Relaxed crystal structures

ScAu2In (Fm-3m), relaxed in PBEsol:
{"group": "Fm-3m", "cell": {"a": 6.686}, "sites": [["Sc", "4a", 0, 0, 0], ["Au", "8c", 0.25, 0.25, 0.25], ["In", "4b", 0.5, 0.5, 0.5]]}

Ce3YAu8In4 (R-3m), relaxed in r2SCAN:
{"group": "R-3m", "cell": {"a": 4.988, "c": 49.377}, "sites": [["Ce", "3a", 0, 0, 0], ["Ce", "6c", 0, 0, 0.2489], ["Y", "3b", 0, 0, 0.5], ["Au", "6c", 0, 0, 0.0623], ["Au", "6c", 0, 0, 0.1851], ["Au", "6c", 0, 0, 0.3115], ["Au", "6c", 0, 0, 0.44], ["In", "6c", 0, 0, 0.1256], ["In", "6c", 0, 0, 0.3756]]}

SrAu2In2 (Pnma), relaxed in r2SCAN:
{"group": "Pnma", "cell": {"a": 8.627, "b": 4.651, "c": 12.363}, "sites": [["Sr", "4c", 0.2123, 0.25, 0.1674], ["Au", "4c", 0.4063, 0.25, 0.4831], ["Au", "4c", 0.4858, 0.25, 0.8312], ["In", "4c", 0.0958, 0.25, 0.4477], ["In", "4c", 0.1496, 0.25, 0.86]]}

SrAu2In2 (P4/nmm), relaxed in r2SCAN:
{"group": "P4/nmm", "origin": 2, "cell": {"a": 4.723, "c": 11.218}, "sites": [["Sr", "2c", 0.25, 0.25, 0.2424], ["Au", "2a", 0.75, 0.25, 0], ["Au", "2c", 0.25, 0.25, 0.6341], ["In", "2b", 0.75, 0.25, 0.5], ["In", "2c", 0.25, 0.25, 0.8748]]}
